Relaxed surfaces of BaGa4O7 (C2/c)

Miller indices refer to the conventional cell with roughly a = 13.7 Å, b = 9.4 Å, c = 5.8 Å, beta = 104.5°. A slab's termination, or an adsorbate's site, needn't be the most stable one. Unless it was free, the lattice is the bulk crystal's, which may come from another functional.

A (001) slab (4 Ba, 16 Ga and 28 O atoms), relaxed in r2SCAN with the first 20 atoms held:
48
Lattice="8.2955 0 0 -2.959 7.7498 0 0 0 26.4857" pbc="T T F"
O 3.328 6.179 11.391
Ga -0.622 5.145 11.594
Ga 5.238 2.834 11.682
Ba 1.921 0.861 11.843
O 3.448 3.079 11.843
Ga 2.581 4.663 12.004
Ga 6.831 0.013 12.092
O 6.388 4.072 12.295
O 5.515 1.231 12.64
O -0.243 6.298 12.987
O 5.024 7.548 13.499
O 2.224 4.864 13.846
O 1.351 2.023 14.191
Ga 0.908 6.082 14.393
Ga 5.158 1.432 14.482
O 4.291 3.017 14.643
Ba 5.818 5.234 14.643
Ga 2.501 3.262 14.803
Ga 0.066 0.95 14.892
O 1.453 7.666 15.094
O 5.891 1.018 8.186
O 1.544 5.634 8.526
O 0.269 2.705 8.564
O 3.292 3.499 8.642
Ga 4.411 2.024 8.82
Ba 4.125 6.204 8.912
Ga 1.527 3.838 9.099
Ga 7.152 1.88 9.273
Ga 0.376 6.719 9.278
O 3.345 0.717 9.552
O 5.694 2.893 9.923
O -1.113 6.17 10.144
O 7.711 0.702 10.616
O 1.027 4.32 11.003
O 6.712 1.776 15.483
O 0.029 5.393 15.869
O -2.402 7.675 16.342
O 2.045 3.202 16.563
O 4.394 5.379 16.934
Ga 0.587 4.216 17.212
Ga 4.404 7.126 17.208
Ga 6.212 2.258 17.387
Ba 0.655 7.641 17.574
Ga 3.329 4.071 17.665
O 4.447 2.596 17.843
O -0.825 3.391 17.922
O 6.195 0.461 17.96
O 1.848 5.078 18.3

A (110) slab (4 Ba, 16 Ga and 28 O atoms), relaxed in r2SCAN:
48
Lattice="5.7857 0 0 1.7225 8.1147 0 0 0 29.8217" pbc="T T F"
O 2.958 6.835 7.891
O 6.337 3.019 8.358
Ba 4.167 4.117 8.534
Ga 4.442 7.557 8.487
O 5.78 6.414 8.592
O 2.803 1.085 9.215
Ga 1.675 6.767 9.221
Ga 1.048 1.923 9.626
O 5.686 0.405 9.972
O 2.399 5.445 10.244
Ga 4.071 1.097 10.663
O 4.319 2.87 10.896
O 1.446 2.569 11.296
Ga 1.709 4.357 11.507
O 5.135 8.103 11.903
O 5.828 5.04 12.072
Ga 4.595 3.693 12.498
Ga 5.73 6.706 12.905
O 2.915 4.401 12.973
Ba 1.463 1.043 13.46
O 1.568 7.009 13.69
O 5.219 2.738 13.891
Ga 2.829 5.774 14.241
O 4.461 6.607 14.241
O 3.047 1.507 15.58
Ga 4.679 2.34 15.581
O 2.289 5.377 15.93
O 5.94 1.105 16.132
Ba 6.045 7.072 16.361
O 4.593 3.714 16.849
Ga 1.778 1.409 16.917
Ga 2.913 4.422 17.323
O 1.68 3.074 17.75
O 2.373 0.012 17.918
Ga 5.799 3.758 18.315
O 6.062 5.546 18.525
O 3.189 5.245 18.926
Ga 3.437 7.018 19.159
O 5.11 2.669 19.578
O 1.822 7.71 19.85
Ga 6.46 6.191 20.196
Ga 5.833 1.348 20.601
O 4.705 7.03 20.607
O 1.728 1.7 21.229
Ga 3.066 0.558 21.335
Ba 3.341 3.998 21.288
O 1.172 5.095 21.464
O 4.55 1.28 21.931

A (31-1) slab (6 Ba, 24 Ga and 42 O atoms), relaxed in r2SCAN with the first 26 atoms held:
72
Lattice="9.0752 0 0 -2.2876 10.8064 0 0 0 27.8595" pbc="T T F"
O 6.834 2.554 12.057
O -1.03 8.121 12.133
O 5.125 7.573 12.619
Ga 0.367 9.284 12.639
O 4.804 0.683 13.095
O 1.617 5.449 13.137
Ga 1.159 3.663 13.245
Ga 6.79 7.588 13.419
O -0.319 10.801 13.528
Ba 4.482 4.88 13.714
O 2.694 2.886 13.824
O 1.467 8.411 13.762
Ga 7.354 2.301 13.853
O 7.988 0.629 14.035
Ga 3.328 1.213 14.006
O 6.927 5.91 14.098
Ba 3.912 9.441 14.146
O -0.362 3.52 14.331
Ga 1.604 6.733 14.441
Ga -1.84 10.658 14.614
O 6.777 8.872 14.723
O 5.878 2.831 14.764
Ga -1.048 5.037 15.221
O 3.269 6.748 15.24
O 0.349 6.2 15.727
O 3.848 0.96 15.803
O 5.84 4.561 8.565
O 3.779 10.02 8.804
O -0.682 7.076 9.188
Ga 7.054 5.749 9.251
O 8.25 1.586 9.597
Ga 5.247 10.689 9.686
Ga 4.951 3.907 9.949
O 6.943 9.931 9.924
O 5.972 7.123 9.963
Ba 1.874 1.043 10.154
Ga -1.636 8.245 10.263
Ga 2.815 9.488 10.278
O 4.479 2.217 10.362
O 7.947 4.677 10.429
Ba 1.209 5.858 10.573
O 2.941 7.709 10.615
Ga 8.168 2.933 10.794
O 4.096 5.1 11.014
Ga 4.519 6.939 11.015
O 1.083 9.849 10.983
O 4.134 10.527 11.28
Ga 5.529 1.31 11.584
O 0.792 3.002 11.57
O 0.814 0.512 16.289
Ga 5.153 2.205 16.275
O 4.261 3.794 16.58
Ga 3.876 7.382 16.844
O 4.298 9.221 16.846
O 7.312 4.472 16.877
Ga 2.514 0.581 17.066
O 5.453 6.612 17.244
Ba 7.185 8.463 17.286
O 0.447 9.644 17.43
O 6.203 1.298 17.498
Ga 5.579 4.833 17.582
Ga 0.955 6.076 17.597
Ba -0.268 2.472 17.705
O 1.451 4.39 17.936
O 2.422 7.198 17.897
Ga 3.443 10.414 17.911
Ga 3.148 3.632 18.173
O 2.432 1.929 18.262
Ga 1.34 8.572 18.609
O 0.001 7.245 18.672
O 4.615 4.3 19.056
O 2.554 9.76 19.295

A (11-1) slab (6 Ba, 24 Ga and 42 O atoms), relaxed in r2SCAN with the first 30 atoms held:
72
Lattice="8.2955 0 0 1.7577 8.9033 0 0 0 30.9937" pbc="T T F"
O 3.713 0.218 12.387
O 8.218 3.965 12.51
Ba 8.415 1.006 12.773
Ba 5.774 4.749 13.347
O 5.97 1.79 13.611
O 2.18 5.537 13.734
Ga 0.864 4.247 14.074
Ga 5.193 8.477 14.139
O 3.404 8.185 14.168
O 6.344 7.129 14.441
O 1.408 2.574 14.525
Ga 2.537 6.852 15.039
Ga 5.358 1.898 15.332
O 8.008 4.963 15.303
O 3.751 0.935 15.407
O 9.236 7.697 15.587
O 4.979 3.669 15.691
Ga 7.629 6.735 15.661
Ga 2.155 1.781 15.955
O 3.283 6.059 16.469
O 6.643 1.504 16.552
O 1.288 0.447 16.826
Ga 7.794 0.156 16.855
Ga 3.827 4.386 16.92
O 2.512 3.095 17.26
O 7.017 6.843 17.383
Ba 7.213 3.884 17.647
Ba 4.572 7.627 18.22
O 4.769 4.668 18.484
O 9.274 8.415 18.607
Ba 2.542 6.773 8.778
O 3.491 2.658 8.852
O 8.139 6.945 8.882
O 4.943 5.383 9.206
Ga 6.794 5.688 9.454
O 7.67 4.137 9.567
Ga 2.55 1.445 9.715
O 4.401 8.544 9.68
Ga 4.066 3.96 10.007
Ga 8.181 7.84 10.517
O 2.287 4.776 10.597
O 1.17 2.017 10.674
Ga 8.921 3.773 10.782
O 6.236 0.675 10.917
O 6.723 6.783 11.061
O 1.562 7.484 11.244
Ga 5.137 7.723 11.17
O 4.537 3.171 11.568
Ga 5.076 1.498 12.032
Ga 2.452 6.071 11.974
O 4.212 6.407 11.966
O 0.48 2.226 19.028
Ga 2.24 2.561 19.02
Ga 7.911 7.135 18.961
O 8.45 5.462 19.426
O 3.129 1.149 19.75
Ga 7.85 0.91 19.823
O 6.264 1.85 19.933
O 6.751 7.957 20.077
Ga 4.066 4.86 20.211
O 3.522 6.616 20.319
O 2.405 3.856 20.397
Ga 4.806 0.792 20.476
Ga 8.921 4.673 20.987
O 0.29 0.089 21.314
Ga 2.141 7.188 21.279
O 5.317 4.496 21.427
Ga 6.193 2.945 21.54
O 8.044 3.25 21.788
O 4.848 1.688 22.112
O 1.2 5.975 22.141
Ba 2.149 1.86 22.216

A (100) slab (4 Ba, 16 Ga and 28 O atoms), relaxed in r2SCAN with the first 20 atoms held:
48
Lattice="5.7857 0 0 0 9.4095 0 0 0 29.0233" pbc="T T F"
Ga 2.828 3.885 12.215
Ga 5.721 5.524 12.215
O 2.263 2.272 12.828
O 5.156 7.138 12.828
Ga 2.918 0.6 12.91
O 4.459 4.361 12.897
O 1.566 5.049 12.897
Ga 0.025 8.81 12.91
O 0.276 0.213 14.512
Ba 0.276 2.906 14.512
Ba 3.169 6.504 14.512
O 3.169 9.196 14.512
Ga 3.42 0.6 16.113
O 1.879 4.361 16.126
O 4.771 5.049 16.126
Ga 0.527 8.81 16.113
O 4.074 2.272 16.196
O 1.182 7.138 16.196
Ga 3.509 3.885 16.808
Ga 0.617 5.524 16.808
O 3.34 5.064 8.255
Ba 4.408 7.465 8.43
O 3.197 0.209 9.428
Ga 4.396 4.079 9.425
O 5.228 2.53 9.509
Ga 1.87 5.326 9.534
O 2.184 7.085 9.618
O 0.121 9.093 9.578
Ga 4.705 0.944 10.16
O 0.011 5.29 10.162
Ga 1.781 8.787 10.178
O 2.8 4.022 10.441
O 4.599 0.585 12.039
O 1.7 8.88 12.048
O 1.745 0.529 16.975
O 4.632 8.825 16.985
O 0.645 5.387 18.582
Ga 1.664 0.622 18.845
O 3.434 4.12 18.862
Ga 4.525 8.466 18.864
O 3.324 0.317 19.445
O 1.261 2.324 19.405
Ga 1.575 4.083 19.489
O 4.002 6.879 19.515
Ga 4.834 5.331 19.598
O 0.248 9.2 19.595
Ba 4.822 1.945 20.593
O 0.105 4.346 20.769

A (111) slab (6 Ba, 24 Ga and 42 O atoms), relaxed in r2SCAN with the first 30 atoms held:
72
Lattice="8.2955 0 0 4.1352 10.2427 0 0 0 29.6205" pbc="T T F"
O 8.052 2.353 12.136
Ga 3.872 4.069 12.188
Ba 7.258 4.915 12.443
Ba 5.818 0.558 12.941
Ga 0.908 1.404 13.196
O 5.024 3.12 13.248
O 2.556 4.79 13.312
Ga 10.574 6.655 13.386
O 8.785 6.772 13.655
O 6.321 8.273 13.683
O 8.263 0.002 13.945
O 1.453 2.347 14.649
O 3.429 7.357 14.576
Ga 4.714 8.639 14.576
Ga 7.917 8.011 14.656
Ga 5.402 3.323 15.045
Ga 2.199 3.951 14.965
O 6.688 4.605 15.044
O 8.664 9.616 14.972
O 6.014 1.718 15.676
O 3.795 3.69 15.937
O 9.627 5.19 15.965
Ga 7.838 5.308 16.234
O 7.561 7.173 16.308
Ga 5.073 0.316 16.424
O 5.093 8.843 16.372
Ba 8.459 1.162 16.679
Ba 2.859 7.047 17.178
Ga 6.245 7.893 17.432
O 10.36 9.61 17.484
Ba 4.119 9.535 8.862
O 4.813 6.653 9.14
O 9.768 8.588 9.176
O 3.222 0.54 9.266
O 0.673 1.653 9.507
Ga 6.141 5.548 9.706
Ga 8.932 10.138 9.76
O 6.639 3.842 9.892
O 6.307 0.823 10.256
Ga 2.326 1.729 10.344
Ga 7.474 2.285 10.35
O 7.662 6.43 10.335
Ga 9.074 7.539 10.523
O 3.067 3.287 10.802
Ga 4.142 7.003 10.858
O 4.949 8.634 11.143
O 8.304 9.054 11.426
O 10.673 7.087 11.507
O 4.923 5.52 11.59
Ga 6.504 9.131 11.975
O 2.237 0.748 12.064
O 3.744 0.972 17.557
Ga 3.612 2.831 17.646
O 5.193 6.442 18.03
O 7.739 4.876 18.114
O 1.813 2.908 18.194
O 5.168 3.329 18.477
Ga 5.974 4.96 18.762
O 7.05 8.676 18.819
Ga 9.339 4.423 19.098
O 2.455 5.532 19.285
Ga 10.938 9.677 19.271
Ga 7.79 10.234 19.277
O 7.97 0.897 19.365
O 3.477 8.12 19.729
Ga 1.184 1.825 19.86
Ga 3.975 6.414 19.914
O 5.308 0.067 20.114
O 2.76 1.18 20.355
O 8.644 3.374 20.445
O 5.303 5.31 20.48
Ba 5.998 2.428 20.759
